Relaxed crystal structures

CrVO4 (Cmmm), relaxed in r2SCAN:
{"group": "Cmmm", "cell": {"a": 6.378, "b": 6.292, "c": 2.867}, "sites": [["Cr", "2a", 0, 0, 0], ["V", "2c", 0.5, 0, 0.5], ["O", "4g", 0.3039, 0, 0], ["O", "4j", 0, 0.2015, 0.5]]}

CrVO4 (C2), relaxed in r2SCAN:
{"group": "C2", "cell": {"a": 5.384, "b": 5.434, "c": 5.117, "beta": 120.37}, "sites": [["Cr", "2a", 0, 0, 0], ["V", "2b", 0, 0.3106, 0.5], ["O", "4c", 0.2012, 0.2531, 0.9099], ["O", "4c", 0.227, 0.0109, 0.4456]]}
